Relaxed surfaces of Ru6As6Sr2RbNa (P4mm)

Miller indices refer to the conventional cell with roughly a = 4.2 Å, c = 19.3 Å. A slab's termination, or an adsorbate's site, needn't be the most stable one. Unless it was free, the lattice is the bulk crystal's, which may come from another functional.

A (001) slab (6 As, 1 Na, 1 Rb, 6 Ru and 2 Sr atoms), relaxed in r2SCAN+rVV10 with the first 6 atoms held:
16
Lattice="4.148 0 0 0 4.148 0 0 0 32.4927" pbc="T T F"
Sr 0 0 13.01
As 2.074 2.074 14.624
Ru 2.074 0 15.846
Ru 0 2.074 15.846
As 0 0 17.069
Sr 2.074 2.074 18.68
Na 2.074 2.074 7.893
As 0 0 8.869
Ru 2.074 0 10.169
Ru 0 2.074 10.169
As 2.074 2.074 11.39
As 0 0 20.299
Ru 2.074 0 21.507
Ru 0 2.074 21.507
As 2.074 2.074 22.781
Rb 0 0 24.571

A (113) slab (24 As, 4 Na, 4 Rb, 24 Ru and 8 Sr atoms), relaxed in r2SCAN+rVV10 with the first 27 atoms held:
64
Lattice="5.8662 0 0 2.9331 21.297 0 0 0 26.1743" pbc="T T F"
Rb 5.866 5.494 11.346
As 5.866 12.392 11.255
Ru 1.467 2.124 11.428
Ru 4.4 2.124 11.428
Sr 2.933 20.241 11.595
Ru 4.4 17.054 11.759
Ru 7.333 17.054 11.759
Sr 2.933 13.865 11.923
Ru 4.4 10.677 12.087
Ru 7.333 10.677 12.087
As 2.933 0.42 12.265
Na 2.933 8.045 12.503
As 5.866 15.335 12.59
As 5.866 8.88 12.882
As 5.866 2.685 13.292
As 2.933 17.562 13.6
As 2.933 11.18 13.926
Rb 2.933 4.282 14.017
Ru 1.467 0.913 14.099
Ru 4.4 0.913 14.099
Sr 5.866 19.029 14.266
Ru 4.4 15.842 14.43
Ru 7.333 15.842 14.43
Sr 5.866 12.653 14.594
Ru 1.467 9.465 14.758
Ru 4.4 9.465 14.758
As 2.933 20.505 14.936
Rb 2.933 6.422 7.484
As 5.866 4.712 7.963
As 2.933 19.874 8.3
As 2.933 13.501 8.617
Sr 2.933 0.143 8.797
Ru 1.639 3.245 8.866
Ru 4.227 3.245 8.866
Sr 5.866 15.057 9.186
Ru 4.495 18.358 9.238
Ru 7.237 18.358 9.238
Ru 4.426 11.905 9.485
Ru 7.306 11.905 9.485
As 5.866 1.577 9.582
Na 5.866 9.255 9.69
As 2.933 16.609 9.88
As 2.933 10.121 10.178
As 2.933 3.983 10.747
As 5.866 18.856 11.108
As 2.933 14.037 15.079
Na 5.866 6.79 15.226
As 2.933 7.598 15.453
As 2.933 1.409 15.989
As 5.866 16.272 16.316
As 5.866 10.007 16.617
Ru 4.365 20.953 16.713
Ru 7.368 20.953 16.713
Ru 4.306 14.516 16.949
Ru 7.427 14.516 16.949
Sr 2.933 17.813 16.997
Rb 5.866 2.938 17.311
Ru 1.547 8.279 17.289
Ru 4.319 8.279 17.289
Sr 2.933 11.382 17.394
As 5.866 19.376 17.594
As 5.866 12.994 17.884
As 5.866 6.731 18.241
Na 2.933 6.815 19.429

A (102) slab (18 As, 3 Na, 3 Rb, 18 Ru and 6 Sr atoms), relaxed in r2SCAN+rVV10 with the first 18 atoms held:
48
Lattice="4.148 0 0 0 21.0941 0 0 0 27.0958" pbc="T T F"
As 2.074 3.934 11.518
As 0 9.781 11.764
As 2.074 15.89 12.121
Ru 2.074 10.983 12.278
As 0 0.832 12.447
Ru 0 17.014 12.602
Ru 2.074 1.941 12.922
Na 2.074 8.123 13.31
Sr 0 13.591 13.393
Sr 2.074 19.62 13.716
Rb 0 4.731 14.115
Ru 0 10.168 14.185
Ru 2.074 16.198 14.509
As 2.074 11.288 14.664
Ru 0 1.125 14.828
As 0 17.323 14.99
As 2.074 2.303 15.332
As 0 8.15 15.578
As 0 11.885 8.012
As 2.074 17.646 8.284
As 0 2.348 8.635
Ru 2.074 12.804 8.659
Ru 0 18.612 8.888
Ru 2.074 3.342 9.189
Na 2.074 9.973 9.35
Sr 0 15.341 9.441
Rb 0 6.111 9.635
Sr 2.074 0.143 9.802
Ru 0 11.884 10.438
Ru 2.074 17.832 10.702
Ru 0 2.715 11.009
As 2.074 13.004 11.003
As 0 18.973 11.217
As 2.074 14.237 15.886
Ru 2.074 9.399 16.097
As 0 20.212 16.102
Ru 0 15.373 16.405
Ru 2.074 0.219 16.683
Sr 0 11.975 17.304
Na 2.074 6.652 17.495
Sr 2.074 17.851 17.678
Ru 0 8.722 17.915
Rb 0 2.759 18.245
Ru 2.074 14.575 18.216
Ru 0 20.356 18.441
As 2.074 9.746 18.477
As 0 15.539 18.827
As 2.074 0.13 19.113

A (100) slab (18 As, 3 Na, 3 Rb, 18 Ru and 6 Sr atoms), relaxed in r2SCAN+rVV10 with the first 16 atoms held:
48
Lattice="4.148 0 0 0 19.3942 0 0 0 26.2701" pbc="T T F"
Sr 2.074 2.832 12.098
Ru 0 5.66 12.098
As 2.074 6.94 12.098
Na 2.074 11.496 12.098
Ru 0 13.72 12.098
As 2.074 14.939 12.098
As 2.074 18.17 12.098
Ru 0 19.392 12.098
As 0 1.221 14.172
As 0 4.454 14.172
Ru 2.074 5.66 14.172
Rb 0 8.695 14.172
As 0 12.413 14.172
Ru 2.074 13.72 14.172
Sr 0 16.556 14.172
Ru 2.074 19.392 14.172
Na 2.074 12.128 7.2
As 2.074 6.456 7.763
Sr 2.074 2.754 7.907
As 2.074 18.189 7.911
Ru 0 5.366 8.024
As 2.074 15.099 7.97
Ru 0 19.319 8.078
Ru 0 13.987 8.175
Rb 0 8.576 9.645
As 0 1.231 10.045
Ru 2.074 5.563 10.027
As 0 12.418 10.007
Ru 2.074 13.767 10.026
Sr 0 16.614 9.989
Ru 2.074 19.391 10.027
As 0 4.332 10.128
Ru 0 5.624 16.249
Ru 0 13.771 16.234
As 2.074 15.013 16.177
As 2.074 18.135 16.209
Ru 0 19.376 16.242
As 2.074 6.948 16.255
Sr 2.074 2.792 16.351
Na 2.074 11.523 16.397
Ru 2.074 5.459 18.137
Ru 2.074 13.86 18.229
Ru 2.074 19.391 18.202
As 0 4.389 18.344
Sr 0 16.575 18.332
As 0 1.13 18.38
As 0 12.705 18.427
Rb 0 8.235 18.916

A (101) slab (18 As, 3 Na, 3 Rb, 18 Ru and 6 Sr atoms), relaxed in r2SCAN+rVV10 with the first 19 atoms held:
48
Lattice="4.148 0 0 0 19.8329 0 0 0 27.948" pbc="T T F"
Ru 2.074 18.096 11.63
As 0 19.292 11.885
Na 2.074 9.941 12.006
Ru 0 12.116 12.471
As 0 2.62 12.561
As 2.074 13.307 12.726
Ru 2.074 3.8 12.814
Rb 0 6.767 13.449
As 2.074 16.467 13.402
Ru 0 17.662 13.658
As 0 10.403 14.226
Sr 2.074 0.601 14.251
Ru 2.074 11.682 14.5
Ru 0 3.366 14.842
As 2.074 4.618 15.11
Sr 0 14.455 15.093
Ru 2.074 17.228 15.686
As 0 18.424 15.942
Na 2.074 9.073 16.063
Na 2.074 11.595 7.407
As 0 3.395 8.543
Ru 0 13.215 8.699
As 2.074 14.356 8.74
Ru 2.074 4.483 8.895
Rb 0 7.368 8.862
As 2.074 17.316 9.318
Ru 0 18.374 9.708
Sr 2.074 1.437 10.11
As 0 11.288 10.149
Ru 2.074 12.603 10.455
Ru 0 4.21 10.799
Sr 0 15.382 11.034
As 2.074 5.508 11.067
As 0 1.642 16.48
Ru 0 11.279 16.517
As 2.074 12.501 16.742
Ru 2.074 2.846 16.834
As 2.074 15.544 17.383
Ru 0 16.746 17.692
Rb 0 5.772 18.013
As 0 9.713 18.372
Ru 2.074 10.887 18.461
Sr 2.074 19.438 18.486
Ru 0 2.25 18.743
As 2.074 3.234 19.227
Sr 0 13.551 19.168
Ru 2.074 16.257 19.62
As 0 17.329 20.052

A (215) slab (42 As, 7 Na, 7 Rb, 42 Ru and 14 Sr atoms), relaxed in r2SCAN+rVV10 with the first 43 atoms held:
112
Lattice="9.2753 0 0 0 21.4981 0 0 0 26.9086" pbc="T T F"
Ru 7.42 9.521 11.428
As 7.42 19.881 11.613
As 6.493 4.706 11.674
As 5.565 11.1 11.7
Sr 0.928 0.246 11.751
Sr 0 6.562 11.814
Rb 1.855 15.255 11.77
As 4.638 17.238 11.85
As 3.71 2.1 11.892
As 2.783 8.422 11.953
Na 8.348 12.327 12.142
Ru 2.783 18.793 12.134
Ru 1.855 3.603 12.201
Ru 0.928 9.921 12.265
Ru 4.638 4.004 13.038
Ru 5.565 19.193 12.971
Ru 3.71 10.321 13.101
As 2.783 5.506 13.348
As 3.71 20.682 13.287
Sr 6.493 1.046 13.424
As 1.855 11.9 13.374
Rb 7.42 16.055 13.443
Sr 5.565 7.363 13.488
As 0.928 18.038 13.523
As 0 2.9 13.566
As 8.348 9.222 13.627
Na 4.638 13.128 13.815
Ru 8.348 19.594 13.807
Ru 7.42 4.404 13.875
Ru 6.493 10.721 13.938
Ru 1.855 19.994 14.644
Ru 0.928 4.804 14.712
Ru 0 11.121 14.775
As 8.348 6.307 15.021
As 7.42 12.701 15.047
As 0 21.482 14.96
Sr 2.783 1.847 15.098
Rb 3.71 16.856 15.117
As 5.565 3.7 15.239
Sr 1.855 8.163 15.161
As 6.493 18.839 15.197
As 4.638 10.022 15.3
Ru 4.638 20.394 15.481
Rb 0.202 14.042 7.201
Ru 7.707 17.039 8.225
Ru 6.735 1.686 8.299
As 4.742 3.09 8.302
As 5.682 18.401 8.279
As 1.774 0.64 8.447
Sr 7.477 4.864 8.44
Ru 5.78 7.841 8.39
As 3.817 9.248 8.378
Sr 8.41 20.146 8.395
As 2.649 15.922 8.464
As 0.847 6.842 8.56
Na 6.527 10.615 8.684
Ru 0.799 17.263 8.891
Ru 9.198 1.948 8.979
Ru 8.284 8.158 9.089
Rb 5.57 14.579 9.487
Ru 2.824 2.391 9.646
Ru 3.757 17.67 9.588
Ru 1.876 8.643 9.713
Sr 3.687 5.757 9.914
As 1.859 19.168 9.934
Sr 4.603 20.993 9.891
As 0.951 3.918 9.962
As 9.269 10.216 9.99
Na 2.783 11.462 10.332
As 8.353 16.35 10.373
As 7.422 1.244 10.455
Ru 5.553 2.815 10.527
As 6.493 7.484 10.546
Ru 6.496 17.996 10.473
Ru 4.648 9.081 10.61
Ru 0.01 18.425 11.322
Ru 8.37 3.27 11.372
Na 0.866 13.935 15.447
Ru 3.69 5.136 15.541
Ru 2.764 11.47 15.594
As 5.573 0.927 16.34
Ru 7.412 20.834 16.312
Ru 6.505 5.593 16.386
Ru 5.574 11.92 16.413
As 4.634 7.163 16.455
As 3.701 13.579 16.462
As 2.783 19.761 16.896
Sr 8.361 2.65 17.013
As 1.83 4.493 16.951
Sr 7.455 8.922 17.038
As 0.903 10.773 16.998
Rb 0.032 17.723 17.091
Ru 0.906 21.3 17.198
Ru 9.233 6.018 17.271
Ru 8.269 12.278 17.319
Ru 3.776 0.3 17.813
Ru 2.857 6.464 17.935
Ru 1.921 12.744 17.969
Na 6.477 14.574 18.08
As 1.932 1.604 18.362
As 0.081 14.126 18.37
Ru 6.243 0.607 18.514
Sr 4.579 3.56 18.484
As 1.003 7.76 18.484
Sr 3.614 9.757 18.51
As 8.243 20.758 18.541
As 7.313 5.327 18.614
Ru 5.322 6.734 18.611
As 6.332 11.501 18.632
Ru 4.301 12.866 18.602
Rb 5.334 18.899 19.021
Na 2.508 14.621 20.177

A (203) slab (36 As, 6 Na, 6 Rb, 36 Ru and 12 Sr atoms), relaxed in r2SCAN+rVV10 with the first 40 atoms held:
96
Lattice="4.148 0 0 0 40.7357 0 0 0 28.7367" pbc="T T F"
Na 2.074 10.313 12.076
As 2.074 37.669 12.14
Ru 2.074 4.122 12.268
Ru 0 24.49 12.268
As 0 31.554 12.356
Ru 2.074 18.465 12.514
Ru 0 38.833 12.514
As 2.074 25.709 12.659
Ru 0 12.431 12.756
Ru 2.074 32.799 12.756
As 0 19.63 12.887
As 2.074 13.591 13.128
Rb 0 7.012 13.195
Sr 2.074 0.796 13.379
Sr 0 35.499 13.622
As 0 22.708 13.875
As 2.074 16.668 14.115
Na 2.074 30.047 14.051
Ru 0 3.489 14.243
Ru 2.074 23.856 14.243
As 0 10.553 14.331
Ru 0 17.832 14.488
Ru 2.074 38.2 14.488
As 2.074 4.708 14.634
Ru 2.074 11.797 14.731
Ru 0 32.165 14.731
As 0 39.364 14.862
As 2.074 33.325 15.103
Rb 0 26.746 15.17
Sr 2.074 20.53 15.354
Sr 0 14.498 15.597
As 0 1.706 15.85
Na 2.074 9.046 16.026
As 2.074 36.402 16.09
Ru 2.074 2.855 16.218
Ru 0 23.223 16.218
As 0 30.287 16.306
Ru 2.074 17.198 16.463
Ru 0 37.566 16.463
As 2.074 24.442 16.609
Na 2.074 12.469 7.614
As 0 4.172 7.977
As 2.074 39.066 8.154
Ru 2.074 5.21 8.442
As 0 33.296 8.424
Rb 0 8.085 8.707
Ru 0 40.085 8.668
Ru 2.074 34.272 8.983
Ru 0 13.897 9.117
Sr 2.074 2.061 9.327
As 2.074 15.03 9.268
Sr 0 36.877 9.524
Na 2.074 31.519 9.942
As 0 23.855 9.951
As 2.074 17.921 10.135
Ru 0 4.725 10.311
As 0 11.835 10.363
Ru 2.074 24.908 10.392
Ru 2.074 39.474 10.545
Ru 0 18.933 10.629
Rb 0 27.699 10.566
As 2.074 5.994 10.708
Ru 2.074 13.114 10.799
Ru 0 33.525 10.84
As 0 40.657 10.953
Sr 2.074 21.77 11.322
As 2.074 34.692 11.297
Sr 0 15.826 11.653
As 0 2.958 11.912
Ru 0 11.196 16.697
Ru 2.074 31.58 16.706
As 0 18.342 16.853
As 2.074 12.389 17.042
Sr 2.074 40.222 17.466
Rb 0 5.687 17.638
As 0 21.329 17.66
Sr 0 34.271 17.664
As 2.074 15.34 17.979
Ru 0 2.138 18.129
Ru 2.074 22.482 18.142
As 0 9.454 18.389
Ru 0 16.496 18.414
Na 2.074 28.985 18.369
Ru 2.074 37.004 18.362
As 2.074 3.099 18.649
Ru 2.074 10.612 18.592
Ru 0 31.088 18.579
As 0 38.042 18.844
As 2.074 32.162 19.039
Sr 2.074 19.089 19.477
Rb 0 25.146 19.475
Sr 0 13.179 19.57
Ru 0 21.676 19.977
Ru 2.074 15.814 20.28
As 2.074 22.599 20.572
As 0 16.832 20.824

A (201) slab (36 As, 6 Na, 6 Rb, 36 Ru and 12 Sr atoms), relaxed in r2SCAN+rVV10 with the first 39 atoms held:
96
Lattice="4.148 0 0 0 39.0096 0 0 0 29.2433" pbc="T T F"
Ru 0 12.981 12.311
Ru 2.074 32.486 12.311
As 2.074 14.192 12.441
Sr 0 35.305 12.613
As 2.074 17.406 12.784
Ru 0 18.621 12.914
Ru 2.074 38.126 12.914
As 0 0.332 13.044
Sr 2.074 21.439 13.216
As 0 3.546 13.388
Ru 2.074 4.746 13.516
Ru 0 24.25 13.516
As 2.074 25.524 13.652
Rb 0 7.763 13.839
Na 2.074 30.054 14.137
As 0 11.461 14.234
Ru 2.074 12.761 14.373
Ru 0 32.265 14.373
As 2.074 33.477 14.503
Sr 0 15.58 14.675
As 2.074 36.69 14.846
Ru 2.074 18.4 14.976
Ru 0 37.905 14.976
As 0 19.616 15.106
Sr 2.074 1.714 15.278
As 0 22.83 15.45
Ru 0 4.525 15.578
Ru 2.074 24.03 15.578
As 2.074 5.798 15.715
Rb 0 27.048 15.901
Na 2.074 10.328 16.199
As 0 30.745 16.297
Ru 0 12.54 16.436
Ru 2.074 32.045 16.436
As 2.074 13.751 16.565
Sr 0 34.864 16.737
As 2.074 16.964 16.909
Ru 0 18.18 17.039
Ru 2.074 37.684 17.039
Na 2.074 11.943 7.338
As 2.074 14.846 8.349
Ru 0 13.714 8.423
As 2.074 17.862 8.624
Ru 0 18.97 8.908
Sr 2.074 21.808 9.041
Rb 0 7.851 9.186
As 0 3.888 9.313
As 2.074 25.499 9.288
Na 2.074 31.209 9.268
Ru 0 24.388 9.434
Ru 2.074 5.007 9.546
As 0 11.949 10.066
Ru 2.074 13.286 10.244
As 2.074 34.042 10.423
Sr 0 16.094 10.536
Ru 0 32.902 10.505
As 2.074 37.09 10.711
Ru 2.074 18.839 10.854
As 0 20.064 11.002
Ru 0 38.186 10.98
Sr 2.074 2.105 11.073
As 0 23.139 11.418
Ru 2.074 24.374 11.446
Rb 0 27.414 11.379
Ru 0 4.941 11.468
As 2.074 6.261 11.597
Na 2.074 10.753 11.964
As 0 31.157 12.166
As 0 38.887 17.185
As 0 2.978 17.385
Sr 2.074 20.957 17.418
Ru 2.074 4.214 17.613
Ru 0 23.769 17.641
As 2.074 25.083 17.789
As 0 11.148 18.435
Ru 2.074 12.325 18.427
Na 2.074 29.61 18.407
Rb 0 7.249 18.485
Ru 0 31.863 18.491
As 2.074 33.105 18.57
Sr 0 15.133 18.771
As 2.074 36.182 18.904
Ru 2.074 18.021 19.005
Ru 0 37.404 19.091
As 0 19.134 19.28
Ru 2.074 23.39 19.493
Sr 2.074 1.161 19.596
Ru 0 3.818 19.573
As 0 22.306 19.592
As 2.074 4.846 19.953
As 0 30.558 20.549
Ru 2.074 31.726 20.481
Rb 0 26.063 20.58
Sr 0 34.402 20.899
Ru 2.074 37.127 21.056
As 0 38.239 21.375

A (103) slab (18 As, 3 Na, 3 Rb, 18 Ru and 6 Sr atoms), relaxed in r2SCAN+rVV10 with the first 22 atoms held:
48
Lattice="4.148 0 0 0 23.0433 0 0 0 28.6548" pbc="T T F"
Ru 2.074 9.308 12.147
As 0 17.351 12.38
Na 2.074 6.316 12.692
As 2.074 14.173 12.805
Rb 0 2.838 12.924
Ru 0 22.207 13.031
Ru 0 15.201 13.465
As 2.074 0.241 13.722
Sr 0 11.694 13.679
Ru 0 8.188 13.893
As 0 20.071 14.125
As 2.074 9.213 14.551
Ru 2.074 21.087 14.777
As 0 5.967 14.932
Sr 2.074 17.587 14.995
Ru 2.074 14.081 15.21
Ru 2.074 7.068 15.638
As 0 15.111 15.871
Na 2.074 4.076 16.183
As 2.074 11.933 16.296
Rb 0 0.598 16.416
Ru 0 19.967 16.522
As 0 10.88 8.076
Ru 2.074 11.673 8.861
Na 2.074 8.702 9.077
As 2.074 16.518 9.282
Ru 0 17.383 10.032
Sr 0 14.06 10.062
Ru 0 10.503 10.468
As 0 22.289 10.634
As 2.074 11.513 11.21
Ru 2.074 0.136 11.344
As 0 8.239 11.438
Sr 2.074 19.875 11.408
Ru 2.074 16.31 11.7
Ru 0 12.966 16.975
As 2.074 21.004 17.231
Ru 0 6.031 17.32
Sr 0 9.405 17.258
As 0 17.765 17.451
As 2.074 6.955 18.039
Ru 2.074 18.743 18.209
Ru 2.074 11.869 18.639
Sr 2.074 15.188 18.62
As 0 12.728 19.395
Ru 0 17.529 19.787
Rb 0 20.997 20.111
As 2.074 18.271 20.6

A (203) slab (36 As, 6 Na, 6 Rb, 36 Ru and 12 Sr atoms), relaxed in r2SCAN+rVV10 with the first 39 atoms held:
96
Lattice="4.148 0 0 0 40.7357 0 0 0 28.8044" pbc="T T F"
As 0 9.285 12.116
Ru 0 16.565 12.273
Ru 2.074 36.932 12.273
As 2.074 3.441 12.419
Ru 2.074 10.53 12.515
Ru 0 30.898 12.515
As 0 38.097 12.647
As 2.074 32.058 12.887
Rb 0 25.479 12.955
Sr 2.074 19.263 13.139
Sr 0 13.23 13.382
As 0 0.439 13.634
Na 2.074 7.779 13.811
As 2.074 35.135 13.875
Ru 2.074 1.588 14.003
Ru 0 21.956 14.003
As 0 29.02 14.091
Ru 2.074 15.931 14.248
Ru 0 36.299 14.248
As 2.074 23.175 14.394
Ru 0 9.897 14.49
Ru 2.074 30.265 14.49
As 0 17.096 14.622
Rb 0 4.478 14.93
As 2.074 11.057 14.862
Sr 2.074 38.998 15.114
Sr 0 32.965 15.356
As 0 20.173 15.609
As 2.074 14.134 15.85
Na 2.074 27.513 15.786
Ru 0 0.954 15.978
Ru 2.074 21.322 15.978
As 0 8.018 16.066
Ru 0 15.297 16.223
Ru 2.074 35.665 16.223
As 2.074 2.173 16.369
Ru 2.074 9.263 16.465
Ru 0 29.631 16.465
As 0 36.83 16.596
As 2.074 16.901 7.914
As 0 11.062 8.188
Ru 0 17.925 8.453
Ru 2.074 12.032 8.754
Sr 2.074 20.568 9.145
Sr 0 14.657 9.27
As 0 1.582 9.7
Na 2.074 9.266 9.691
As 2.074 36.444 9.896
Ru 0 23.093 10.113
As 0 30.612 10.089
Ru 2.074 2.624 10.158
Rb 0 5.422 10.328
Ru 2.074 17.261 10.319
As 2.074 24.222 10.288
Ru 0 37.481 10.377
Ru 0 11.267 10.606
Ru 2.074 31.601 10.606
As 0 18.42 10.751
As 2.074 12.437 11.071
Sr 2.074 40.233 11.069
Sr 0 34.276 11.279
Na 2.074 28.841 11.568
As 0 21.359 11.703
As 2.074 15.424 11.883
Ru 0 2.178 12.026
Ru 2.074 22.553 12.025
As 2.074 30.813 16.827
Sr 2.074 17.92 17.071
Rb 0 24.143 17.089
Sr 0 11.993 17.409
As 0 39.81 17.433
As 2.074 33.845 17.781
Ru 2.074 0.225 17.908
Ru 0 20.532 17.951
As 0 27.731 18.002
Na 2.074 6.703 18.138
Ru 2.074 14.813 18.108
Ru 0 35.021 18.189
Ru 0 8.799 18.343
As 2.074 21.751 18.396
Ru 2.074 29.031 18.413
As 0 15.833 18.608
As 2.074 9.884 18.79
Rb 0 2.896 19.219
Sr 2.074 37.607 19.223
Sr 0 31.713 19.399
As 0 18.61 19.507
Ru 2.074 19.701 19.641
Ru 0 40.173 19.749
Ru 2.074 34.397 20.069
Na 2.074 26.422 20.224
As 2.074 0.364 20.337
Ru 0 28.528 20.274
As 0 35.415 20.586
As 2.074 29.589 20.752
Rb 0 21.765 21.382
